Relaxed point defects in CrBO3 (R-3c)

Each is one defect in a periodic cell, named by the atoms that it adds and removes. Nearby atoms may have rearranged, and its site needn't be the most stable one. Unless it was free, the lattice is the bulk crystal's, which may come from another functional.

One O vacancy (B24Cr24O71, net moment 72 μB), relaxed in r2SCAN+U:
119
Lattice="9.1698 -2.6471 4.7688 9.1698 2.6471 -4.7688 11.4622 3.9706 14.3064" pbc="T T T"
Cr 6.902 1.332 -2.378
Cr 11.411 1.362 -2.364
O 8.573 1.476 -1.186
O 13.033 1.464 -1.176
B 9.293 2.647 -1.192
Cr 4.587 -0.001 0.003
Cr 9.177 -0.003 0.007
Cr 13.752 0.001 0.004
O 2.977 0.136 1.195
O 7.565 0.132 1.196
O 12.151 0.129 1.2
O 16.738 0.136 1.194
O 5.502 1.324 1.192
B 6.877 1.322 1.194
O 10.09 1.332 1.181
B 11.466 1.32 1.195
O 14.672 1.324 1.193
B 16.047 1.325 1.191
O 12.146 2.511 1.19
Cr 6.87 -1.322 2.387
Cr 11.466 -1.326 2.39
Cr 9.167 2.647 2.389
Cr 13.757 2.649 2.382
O 8.478 -1.19 3.578
O 13.077 -1.19 3.579
B 4.563 0.001 3.577
O 5.94 0.001 3.577
B 9.167 0 3.577
O 10.543 0 3.577
B 13.768 0 3.577
O 15.147 0 3.577
O 3.863 1.185 3.561
O 8.478 1.19 3.577
O 13.077 1.19 3.575
O 17.743 1.171 3.571
O 10.776 2.78 3.576
O 15.373 2.771 3.57
O 12.84 3.97 3.576
B 16.052 3.967 3.575
Cr 20.58 1.285 4.75
Cr 6.87 1.322 4.768
Cr 11.466 1.326 4.764
Cr 16.072 1.316 4.764
O 10.09 -1.332 5.973
B 11.467 -1.32 5.959
O 7.566 -0.132 5.959
O 12.151 -0.128 5.954
O 16.738 -0.135 5.961
O 5.264 1.455 5.953
O 9.859 1.458 5.953
O 14.454 1.453 5.951
O 19.021 1.457 5.984
B 9.169 2.648 5.957
O 12.387 2.643 5.96
B 13.763 2.643 5.955
O 16.964 2.65 5.96
B 18.338 2.65 5.97
O 21.537 2.643 5.956
O 14.446 3.837 5.958
O 19.026 3.839 5.961
Cr 9.178 0.003 7.147
Cr 13.751 0 7.15
Cr 16.044 3.974 7.154
Cr 20.633 3.967 7.15
O 10.772 0.123 8.333
O 15.355 0.131 8.343
O 8.258 1.322 8.345
B 11.461 1.316 8.345
O 12.837 1.322 8.344
B 16.043 1.323 8.346
O 17.419 1.322 8.348
B 20.634 1.325 8.345
O 10.773 2.508 8.346
O 15.357 2.515 8.345
O 24.531 2.509 8.343
O 13.067 4.111 8.346
O 17.649 4.104 8.347
O 22.239 4.101 8.343
B 18.337 5.296 8.347
O 19.712 5.296 8.344
O 19.946 2.516 8.35
Cr 9.167 2.65 9.539
Cr 13.754 2.649 9.538
Cr 18.339 2.647 9.539
Cr 22.928 2.65 9.54
B 13.741 -0.002 10.723
O 16.963 -0.001 10.728
O 14.436 1.188 10.726
O 19.027 1.191 10.73
O 12.149 2.78 10.73
O 16.737 2.78 10.734
O 21.322 2.779 10.733
O 25.898 2.784 10.733
O 14.678 3.974 10.732
B 16.054 3.974 10.737
O 19.258 3.969 10.733
B 20.633 3.968 10.723
O 23.83 3.975 10.735
B 25.203 3.975 10.737
O 16.746 5.165 10.741
O 21.314 5.162 10.708
Cr 16.045 1.322 11.921
Cr 20.635 1.321 11.923
O 17.651 1.461 13.115
B 13.756 2.645 13.116
O 15.132 2.647 13.115
B 18.344 2.649 13.116
O 19.72 2.647 13.115
B 22.924 2.657 13.117
O 24.299 2.652 13.117
O 13.069 3.838 13.116
O 17.666 3.847 13.122
O 22.234 3.849 13.129
O 26.817 3.841 13.117
O 19.254 1.326 15.501
B 20.63 1.323 15.503
O 16.727 2.518 15.508
O 21.32 2.513 15.508
Cr 20.63 1.324 19.071
